Relaxed structures: NiSb on BP(110)

The contact is strained to fit the semiconductor's face, in one or more orientations, and the learned potential PET-MAD chose the terminations. DFT then relaxed each cell, with the semiconductor's middle held.

A periodic cell with two interfaces (B53Ni30P57Sb25), relaxed in r2SCAN:
165
Lattice="6.4092 0 0 0 9.064 0 0.5387 -0.779 38.0082" pbc="T T T"
B 1.602 2.266 0.801
B 4.807 2.266 0.801
P 3.205 3.399 0.801
P 6.409 3.399 0.801
B 1.602 6.798 0.801
B 4.807 6.798 0.801
P 3.205 7.931 0.801
P 6.409 7.931 0.801
B 3.205 0 2.403
B 6.409 0 2.403
P 1.602 1.133 2.403
P 4.807 1.133 2.403
B 3.205 4.532 2.403
B 6.409 4.532 2.403
P 1.602 5.665 2.403
P 4.807 5.665 2.403
B 1.602 2.266 4.006
B 4.807 2.266 4.006
P 3.205 3.399 4.006
P 6.409 3.399 4.006
B 1.602 6.798 4.006
B 4.807 6.798 4.006
P 3.205 7.931 4.006
P 6.409 7.931 4.006
B 3.207 0.008 5.599
B 6.405 0.007 5.604
P 1.605 1.14 5.61
P 4.803 1.14 5.634
B 3.208 4.516 5.638
B 6.402 4.525 5.601
P 1.605 5.653 5.603
P 4.801 5.658 5.608
B 1.596 2.267 7.216
P 6.409 3.394 7.199
B 1.605 6.811 7.172
B 4.802 6.797 7.198
P 3.201 7.934 7.184
P 6.407 7.913 7.18
B 4.806 2.272 7.281
P 3.199 3.396 7.297
B 6.425 4.56 8.733
B 6.419 -0.074 8.788
B 3.167 0.018 8.777
P 1.564 1.125 8.798
P 1.598 5.707 8.764
P 4.829 5.663 8.809
P 4.822 1.05 8.87
B 3.183 4.577 8.89
B 4.794 6.876 10.299
P 3.195 7.868 10.304
P 0.204 3.641 10.41
B 1.301 2.042 10.476
B 1.599 6.689 10.453
P 6.52 7.944 10.474
P 3.073 4.161 10.873
P 4.844 1.45 11.137
Ni 3.304 6.179 11.818
Ni 0.494 0.737 11.897
Ni 2.779 2.217 11.886
Ni 5.013 3.513 11.908
Ni 1.155 5.004 11.857
Ni 4.763 8.322 11.899
Sb 2.702 -0.104 13.195
Sb 5.34 5.911 13.19
Sb 0.754 2.874 13.405
Sb 2.009 5.925 14.186
Sb 6.019 -0.178 14.256
Sb 3.977 2.881 14.264
Ni 4.072 5.137 15.446
Ni 3.93 0.626 15.455
Ni 6.213 6.614 15.493
Ni 1.82 8.167 15.46
Ni 6.088 2.108 15.575
Ni 1.877 3.67 15.558
Sb 1.844 1.357 16.73
Sb 6.134 4.383 16.748
Sb 4.014 7.412 16.662
Sb 0.813 7.414 17.732
Sb 5.041 1.355 17.771
Sb 2.947 4.394 17.762
Ni 2.94 6.67 18.927
Ni 5.091 8.162 18.943
Ni 0.807 0.597 18.995
Ni 2.911 2.129 18.983
Ni 5.055 3.63 19
Ni 0.794 5.135 18.966
Sb 2.97 -0.144 20.194
Sb 0.752 2.849 20.19
Sb 5.083 5.924 20.175
Sb 6.167 -0.143 21.247
Sb 1.859 5.917 21.173
Sb 3.988 2.865 21.254
Ni 1.798 3.638 22.358
Ni 3.985 5.194 22.365
Ni 1.942 8.136 22.431
Ni 4.019 0.591 22.465
Ni 6.105 2.104 22.545
Ni 6.19 6.658 22.481
Sb 1.843 1.346 23.676
Sb 6.078 4.407 23.659
Sb 4.09 7.418 23.742
Sb 2.843 4.389 24.517
Sb 1.017 7.481 24.725
Sb 4.975 1.271 24.797
Ni 2.883 2.215 25.982
Ni 4.84 3.885 26.004
Ni 0.758 5.299 25.99
Ni 0.731 0.536 26.147
Ni 3.244 6.475 26.083
Ni 5.227 7.855 26.07
Sb 0.604 2.977 26.788
P 5.202 5.773 27.052
P 2.546 0.543 27.41
B 3.482 3.532 27.48
B 3.844 8.187 27.546
P 2.324 5.161 27.559
P 5.86 -0.115 27.846
P 3.806 2.559 29.148
B 5.27 6.077 29.093
B 2.242 1.388 29.202
B 5.44 1.356 29.212
B 2.074 6.142 29.197
P 3.701 7.216 29.229
P 6.8 7.286 29.225
P 0.623 2.482 29.25
B 3.76 3.75 30.735
B 0.55 3.758 30.747
P 5.349 4.881 30.682
P 2.156 0.328 30.826
P 2.126 4.915 30.757
P 5.339 0.353 30.873
B 0.519 8.297 30.867
B 3.746 8.285 30.851
B 2.14 1.5 32.398
B 5.337 1.515 32.419
P 0.537 2.636 32.388
P 3.737 2.649 32.384
B 2.146 6.002 32.399
B 5.351 5.993 32.36
P 0.54 7.132 32.416
P 3.752 7.131 32.409
P 2.141 0.354 34.003
P 5.346 0.354 34.003
B 0.539 3.753 34.003
B 3.743 3.753 34.003
P 2.141 4.886 34.003
P 5.346 4.886 34.003
B 0.539 8.285 34.003
B 3.743 8.285 34.003
B 2.141 1.487 35.605
B 5.346 1.487 35.605
P 0.539 2.62 35.605
P 3.743 2.62 35.605
B 2.141 6.019 35.605
B 5.346 6.019 35.605
P 0.539 7.152 35.605
P 3.743 7.152 35.605
P 2.141 0.354 37.207
P 5.346 0.354 37.207
B 0.539 3.753 37.207
B 3.743 3.753 37.207
P 2.141 4.886 37.207
P 5.346 4.886 37.207
B 0.539 8.285 37.207
B 3.743 8.285 37.207
